Relaxed surfaces of Pd3Zn4 (Immm)

Miller indices refer to the conventional cell with roughly a = 2.9 Å, b = 3.3 Å, c = 20.7 Å. A slab's termination, or an adsorbate's site, needn't be the most stable one. Unless it was free, the lattice is the bulk crystal's, which may come from another functional.

A (001) slab (6 Pd and 8 Zn atoms), relaxed in r2SCAN:
14
Lattice="2.901 0 0 0 3.3145 0 0 0 33.1173" pbc="T T F"
Zn 0 0 7.267
Pd 1.45 1.657 8.558
Zn 0 0 10.077
Pd 1.45 1.657 11.489
Zn 0 0 12.956
Pd 1.45 1.657 14.417
Zn 0 0 15.843
Zn 1.45 1.657 17.274
Pd 0 0 18.7
Zn 1.45 1.657 20.162
Pd 0 0 21.628
Zn 1.45 1.657 23.041
Pd 0 0 24.559
Zn 1.45 1.657 25.851

A (110) slab (15 Pd and 20 Zn atoms), relaxed in r2SCAN:
35
Lattice="4.4047 0 0 -2.2024 10.1308 0 0 0 23.0118" pbc="T T F"
Zn 2.435 4.377 6.992
Zn 0.232 5.754 6.993
Zn 2.431 1.474 7.11
Zn 0.227 8.658 7.11
Pd 0.24 2.975 7.245
Pd 2.443 7.157 7.245
Pd 0.234 0.001 7.283
Pd 2.543 0 9.317
Pd 2.543 2.953 9.305
Zn 0.34 4.386 9.341
Zn 2.543 5.745 9.34
Pd 0.34 7.178 9.305
Zn 0.348 1.479 9.351
Zn -1.855 8.652 9.351
Pd 0.583 0 11.506
Zn 2.786 1.462 11.506
Pd 0.585 2.922 11.506
Zn 2.786 4.33 11.506
Zn 0.583 5.801 11.506
Pd 2.785 7.209 11.506
Zn 0.583 8.669 11.505
Pd 3.028 0 13.694
Zn 0.82 1.479 13.661
Pd 3.03 2.953 13.707
Zn 0.827 4.386 13.672
Zn 3.029 5.745 13.671
Pd 0.826 7.178 13.707
Zn -1.383 8.651 13.661
Pd 0.933 -0.001 15.729
Pd 0.926 2.974 15.767
Pd -1.276 7.156 15.767
Zn 3.142 1.473 15.902
Zn 0.938 8.656 15.902
Zn 3.137 4.376 16.018
Zn 0.934 5.754 16.02

A (017) slab (15 Pd and 20 Zn atoms), relaxed in r2SCAN:
35
Lattice="2.901 0 0 1.4505 15.4016 0 0 0 23.0489" pbc="T T F"
Zn 1.45 8.598 6.735
Zn 2.901 6.307 7.016
Zn 2.901 1.95 7.199
Pd 2.901 10.731 7.243
Zn 1.45 12.978 7.162
Pd 1.45 4.137 7.294
Pd 2.901 15.18 7.454
Zn 2.901 8.651 9.041
Pd 1.45 6.505 9.261
Zn 1.45 10.872 9.349
Pd 1.45 2.082 9.442
Zn 2.901 4.301 9.381
Pd 2.901 13.036 9.396
Zn 1.45 15.292 9.59
Pd 1.45 8.958 11.247
Zn 2.901 6.766 11.44
Pd 1.45 4.57 11.524
Zn 2.901 11.17 11.508
Zn 1.45 13.372 11.54
Zn 2.901 2.374 11.609
Pd 1.45 0.183 11.802
Zn 2.901 9.251 13.458
Pd 1.45 7.059 13.607
Zn 2.901 4.84 13.668
Pd 1.45 11.506 13.653
Zn 2.901 13.67 13.7
Pd 1.45 2.636 13.788
Zn 2.901 0.49 14.007
Pd 1.45 9.363 15.595
Pd 1.45 5.004 15.755
Zn 2.901 7.191 15.85
Pd 1.45 13.811 15.806
Zn 2.901 11.564 15.887
Zn 2.901 2.834 16.033
Zn 1.45 0.543 16.314
